Relaxed structures from a DFT study of an adlayer of C6H6 on Al-terminated Al3Ti(110)

They can include metastable forms and reference structures, such as a clean host or a free molecule. Learned potentials proposed many of the starting structures, and made any amorphous part.

A slab (Al88C48H48Ti24), relaxed in rev-vdW-DF2 with the first 64 atoms held:
208
Lattice="13.8447 0 0 -3.1364 13.4847 0 0 0 27.5" pbc="T T F"
Al 2.4 0.843 6
Al 9.322 0.843 6
Al 0.277 2.528 6
Al 7.2 2.528 6
Al 5.077 4.214 6
Al 11.999 4.214 6
Al 2.954 5.9 6
Al 9.877 5.9 6
Al 0.832 7.585 6
Al 7.754 7.585 6
Al -1.291 9.271 6
Al 5.631 9.271 6
Al 3.509 10.956 6
Al 10.431 10.956 6
Al 1.386 12.642 6
Al 8.309 12.642 6
Al 0 0 7.355
Ti 6.922 0 7.355
Al 4.8 1.686 7.355
Ti 11.722 1.686 7.355
Ti 2.677 3.371 7.355
Al 9.599 3.371 7.355
Al 0.554 5.057 7.355
Ti 7.477 5.057 7.355
Ti -1.568 6.742 7.355
Al 5.354 6.742 7.355
Ti 3.232 8.428 7.355
Al 10.154 8.428 7.355
Al 1.109 10.114 7.355
Ti 8.031 10.114 7.355
Ti -1.014 11.799 7.355
Al 5.909 11.799 7.355
Al 2.4 0.843 8.71
Al 9.322 0.843 8.71
Al 0.277 2.528 8.71
Al 7.2 2.528 8.71
Al 5.077 4.214 8.71
Al 11.999 4.214 8.71
Al 2.954 5.9 8.71
Al 9.877 5.9 8.71
Al 0.832 7.585 8.71
Al 7.754 7.585 8.71
Al -1.291 9.271 8.71
Al 5.631 9.271 8.71
Al 3.509 10.956 8.71
Al 10.431 10.956 8.71
Al 1.386 12.642 8.71
Al 8.309 12.642 8.71
Ti 0 0 10.066
Al 6.922 0 10.066
Ti 4.8 1.686 10.066
Al 11.722 1.686 10.066
Al 2.677 3.371 10.066
Ti 9.599 3.371 10.066
Ti 0.554 5.057 10.066
Al 7.477 5.057 10.066
Al -1.568 6.742 10.066
Ti 5.354 6.742 10.066
Al 3.232 8.428 10.066
Ti 10.154 8.428 10.066
Ti 1.109 10.114 10.066
Al 8.031 10.114 10.066
Al -1.014 11.799 10.066
Ti 5.909 11.799 10.066
Al 0.284 2.543 11.385
Al 7.212 2.539 11.385
Al 2.967 5.91 11.385
Al 9.884 5.915 11.385
Al -1.278 9.281 11.385
Al 5.639 9.286 11.385
Al 1.393 12.657 11.385
Al 8.321 12.653 11.385
Al 2.373 0.844 11.452
Al 9.329 0.818 11.452
Al 5.084 4.189 11.452
Al 11.973 4.215 11.452
Al 0.838 7.56 11.452
Al 7.727 7.586 11.452
Al 10.438 10.931 11.451
Al 3.482 10.957 11.452
Ti 6.858 0.018 12.804
Ti 11.753 1.628 12.804
Ti 2.613 3.389 12.804
Ti 7.508 4.999 12.804
Ti 12.213 6.76 12.804
Ti 3.262 8.37 12.804
Ti 7.967 10.131 12.804
Ti -0.983 11.741 12.804
Al 4.742 1.726 12.879
Al 9.651 3.325 12.879
Al 0.496 5.097 12.879
Al 5.406 6.696 12.879
Al 10.096 8.469 12.878
Al 1.161 10.067 12.879
Al 5.851 11.84 12.879
Al -3.085 13.438 12.879
Al 0.288 2.452 14.003
Al 7.122 2.522 14.003
Al 9.887 5.823 14.002
Al 2.876 5.893 14.003
Al 5.642 9.194 14.002
Al -1.369 9.264 14.003
Al 1.397 12.565 14.002
Al 8.23 12.636 14.003
Al 2.478 0.626 14.172
Al 9.093 0.871 14.172
Al 12.078 3.998 14.173
Al 4.847 4.242 14.172
Al 7.832 7.369 14.172
Al 0.602 7.613 14.172
Al 3.587 10.74 14.172
Al 10.201 10.984 14.172
H 11.443 1.709 14.782
H 2.762 3.106 14.781
H 7.197 5.081 14.781
H -1.482 6.477 14.781
H 2.952 8.452 14.782
H 8.116 9.848 14.781
H -1.294 11.823 14.782
H 3.872 13.219 14.781
C 11.351 0.673 15.354
C 1.774 2.781 15.354
C 7.106 4.045 15.354
C 11.374 6.153 15.353
C 2.861 7.416 15.354
C 7.128 9.524 15.354
C -1.385 10.787 15.355
C 2.883 12.896 15.353
C 9.959 0.728 15.998
C 2.142 1.438 15.997
C 5.714 4.098 15.998
C 11.742 4.81 15.998
C 1.469 7.47 15.998
C 7.496 8.181 15.998
C 11.067 10.841 15.998
C 3.252 11.553 15.998
H 13.427 0.286 16.066
H 5.172 1.345 16.063
H 9.182 3.658 16.064
H 0.927 4.716 16.065
H 4.937 7.028 16.065
H 10.525 8.088 16.063
H 0.691 10.402 16.066
H 6.281 11.459 16.064
C 5.837 0.52 16.321
C 12.472 0.747 16.323
H 1.267 0.812 16.259
H 5.303 3.105 16.26
C 1.592 3.889 16.323
C 8.227 4.118 16.322
H 10.867 4.184 16.26
H 1.057 6.476 16.26
C 11.191 7.262 16.321
C 3.982 7.489 16.323
H 6.621 7.555 16.259
H 10.656 9.847 16.259
C 6.945 10.632 16.322
C -0.265 10.861 16.324
H 2.377 10.926 16.26
H 6.411 13.219 16.26
C 2.975 1.554 17.202
C 9.884 1.566 17.202
C 5.639 4.936 17.202
C 12.575 4.928 17.202
C 1.393 8.309 17.202
C 8.329 8.297 17.202
C 4.085 11.67 17.202
C 10.991 11.678 17.202
C 6.49 0.491 17.511
C 12.295 1.377 17.512
C 2.245 3.859 17.512
C 8.05 4.747 17.512
C 11.844 7.234 17.51
C 3.805 8.119 17.512
C 7.598 10.602 17.512
C -0.443 11.49 17.513
H 3.453 0.654 17.596
H 8.899 1.828 17.596
H -0.791 4.028 17.597
H 4.654 5.197 17.597
H 8.807 7.397 17.596
H 0.409 8.57 17.596
H 4.563 10.77 17.597
H 10.006 11.939 17.596
C 11.006 1.911 17.892
C 3.057 2.725 17.892
C 6.761 5.281 17.892
C -1.189 6.099 17.891
C 2.516 8.654 17.891
C 8.41 9.468 17.892
C -1.732 12.023 17.893
C 4.166 12.841 17.891
H 6.374 1.322 18.213
H 13.131 1.453 18.215
H 2.129 4.691 18.215
H 8.886 4.822 18.215
H 11.727 8.065 18.213
H 4.641 8.194 18.215
H 7.481 11.434 18.215
H 0.393 11.566 18.216
H 10.927 2.507 18.804
H 3.655 2.782 18.805
H 6.681 5.876 18.805
H -0.591 6.158 18.804
H 2.437 9.249 18.804
H 9.007 9.525 18.805
H -1.812 12.618 18.806
H 4.763 12.899 18.804

A slab (Al88C48H48Ti24), relaxed in rev-vdW-DF2 with the first 64 atoms held:
208
Lattice="13.8447 0 0 -3.1364 13.4847 0 0 0 27.5" pbc="T T F"
Al 2.4 0.843 6
Al 9.322 0.843 6
Al 0.277 2.528 6
Al 7.2 2.528 6
Al 5.077 4.214 6
Al 11.999 4.214 6
Al 2.954 5.9 6
Al 9.877 5.9 6
Al 0.832 7.585 6
Al 7.754 7.585 6
Al -1.291 9.271 6
Al 5.631 9.271 6
Al 3.509 10.956 6
Al 10.431 10.956 6
Al 1.386 12.642 6
Al 8.309 12.642 6
Al 0 0 7.355
Ti 6.922 0 7.355
Al 4.8 1.686 7.355
Ti 11.722 1.686 7.355
Ti 2.677 3.371 7.355
Al 9.599 3.371 7.355
Al 0.554 5.057 7.355
Ti 7.477 5.057 7.355
Ti -1.568 6.742 7.355
Al 5.354 6.742 7.355
Ti 3.232 8.428 7.355
Al 10.154 8.428 7.355
Al 1.109 10.114 7.355
Ti 8.031 10.114 7.355
Ti -1.014 11.799 7.355
Al 5.909 11.799 7.355
Al 2.4 0.843 8.71
Al 9.322 0.843 8.71
Al 0.277 2.528 8.71
Al 7.2 2.528 8.71
Al 5.077 4.214 8.71
Al 11.999 4.214 8.71
Al 2.954 5.9 8.71
Al 9.877 5.9 8.71
Al 0.832 7.585 8.71
Al 7.754 7.585 8.71
Al -1.291 9.271 8.71
Al 5.631 9.271 8.71
Al 3.509 10.956 8.71
Al 10.431 10.956 8.71
Al 1.386 12.642 8.71
Al 8.309 12.642 8.71
Ti 0 0 10.066
Al 6.922 0 10.066
Ti 4.8 1.686 10.066
Al 11.722 1.686 10.066
Al 2.677 3.371 10.066
Ti 9.599 3.371 10.066
Ti 0.554 5.057 10.066
Al 7.477 5.057 10.066
Al -1.568 6.742 10.066
Ti 5.354 6.742 10.066
Al 3.232 8.428 10.066
Ti 10.154 8.428 10.066
Ti 1.109 10.114 10.066
Al 8.031 10.114 10.066
Al -1.014 11.799 10.066
Ti 5.909 11.799 10.066
Al 0.277 2.528 11.328
Al 7.199 2.528 11.328
Al -1.291 9.271 11.328
Al 5.631 9.271 11.328
Al 2.404 0.838 11.435
Al 9.328 0.84 11.436
Al 5.071 4.217 11.435
Al 11.995 4.219 11.436
Al 2.954 5.9 11.42
Al 9.877 5.9 11.42
Al 0.837 7.582 11.435
Al 7.758 7.58 11.436
Al 3.504 10.961 11.435
Al 10.425 10.96 11.436
Al 1.386 12.642 11.42
Al 8.308 12.642 11.42
Ti 6.845 0.001 12.827
Ti 11.741 1.611 12.827
Ti 2.658 3.446 12.827
Ti 7.554 5.055 12.827
Ti 12.199 6.744 12.827
Ti 3.25 8.353 12.827
Ti 8.012 10.188 12.827
Ti -0.937 11.798 12.827
Al 4.726 1.719 12.875
Al 9.673 3.338 12.875
Al 0.505 5.122 12.875
Al 5.403 6.678 12.875
Al 10.08 8.461 12.875
Al 1.183 10.08 12.875
Al 5.859 11.864 12.875
Al -3.087 13.42 12.875
Al 0.277 2.529 13.904
Al 7.2 2.528 13.904
Al -1.292 9.271 13.904
Al 5.631 9.271 13.904
Al 2.954 5.9 14.095
Al 9.876 5.9 14.095
Al 1.386 12.642 14.095
Al 8.308 12.642 14.095
Al 9.127 0.87 14.16
Al 2.329 1.027 14.159
Al 12.07 4.031 14.16
Al 5.272 4.186 14.159
Al 0.636 7.614 14.159
Al 7.683 7.769 14.16
Al 3.58 10.773 14.159
Al 10.626 10.929 14.16
H 11.491 1.806 14.8
H 2.905 3.25 14.8
H 7.307 5.253 14.8
H -1.398 6.546 14.8
H 3.003 8.549 14.8
H 8.262 9.992 14.8
H -1.183 11.996 14.8
H 3.956 13.288 14.8
C 11.446 0.783 15.371
C 2.954 4.274 15.371
C 8.293 5.53 15.371
C 11.46 6.269 15.37
C 2.954 7.525 15.371
C 8.307 11.016 15.371
C -0.197 12.274 15.372
C 2.97 13.011 15.371
C 2.698 0.181 15.969
C 10.036 0.703 15.97
C 4.363 4.352 15.969
C 11.702 4.879 15.97
C 8.051 6.92 15.97
C 1.544 7.447 15.969
C 9.717 11.096 15.97
C 3.211 11.619 15.969
H 13.561 0.632 16.096
H 5.479 1.551 16.097
H 8.922 3.505 16.096
H 0.839 4.429 16.096
H 5.069 7.371 16.097
H 10.831 8.294 16.096
H 0.429 10.248 16.098
H 6.192 11.167 16.096
H 3.643 0.719 16.205
H 10.758 4.34 16.208
H 4.674 5.394 16.205
H 1.233 6.405 16.205
H 8.995 7.459 16.208
H 2.266 11.081 16.204
H 10.026 12.138 16.208
H 6.59 13.146 16.208
C 5.968 0.61 16.37
C 12.534 0.896 16.369
C 1.866 4.165 16.37
C 8.431 4.445 16.369
C 11.322 7.354 16.369
C 4.041 7.635 16.37
C 7.219 10.903 16.369
C -0.059 11.19 16.371
C 1.905 0.174 17.21
C 9.864 1.48 17.209
C 4.535 3.579 17.21
C 12.498 4.888 17.209
C 7.254 6.911 17.209
C 1.373 8.221 17.21
C 9.889 10.32 17.209
C 4.003 11.626 17.21
C 6.522 0.463 17.605
H 1.485 1.119 17.565
C 12.265 1.407 17.602
H 8.849 1.675 17.565
H 5.55 3.382 17.566
C 2.134 3.66 17.604
H 12.92 3.944 17.564
C 7.872 4.59 17.601
C 11.88 7.21 17.601
H 6.832 7.855 17.564
C 3.773 8.141 17.605
H 0.357 8.418 17.565
H 10.904 10.125 17.565
C 7.488 10.392 17.602
H 4.423 10.681 17.566
C -0.614 11.337 17.605
C 10.935 1.832 17.97
C 3.463 3.233 17.973
C 7.155 5.788 17.969
C -1.248 6.011 17.969
C 2.444 8.567 17.973
C 8.818 9.968 17.97
C -1.328 12.537 17.973
C 4.099 12.748 17.973
H 6.436 1.271 18.336
H 13.073 1.51 18.333
H 1.326 3.562 18.336
H 7.956 3.78 18.332
H 11.795 8.019 18.332
H 4.581 8.239 18.336
H 6.68 10.29 18.333
H -0.528 10.528 18.336
H 10.792 2.376 18.906
H 3.605 2.692 18.911
H 6.592 5.803 18.905
H -0.686 5.996 18.906
H 2.301 9.109 18.911
H 8.961 9.423 18.906
H -1.888 12.554 18.911
H 4.659 12.731 18.911
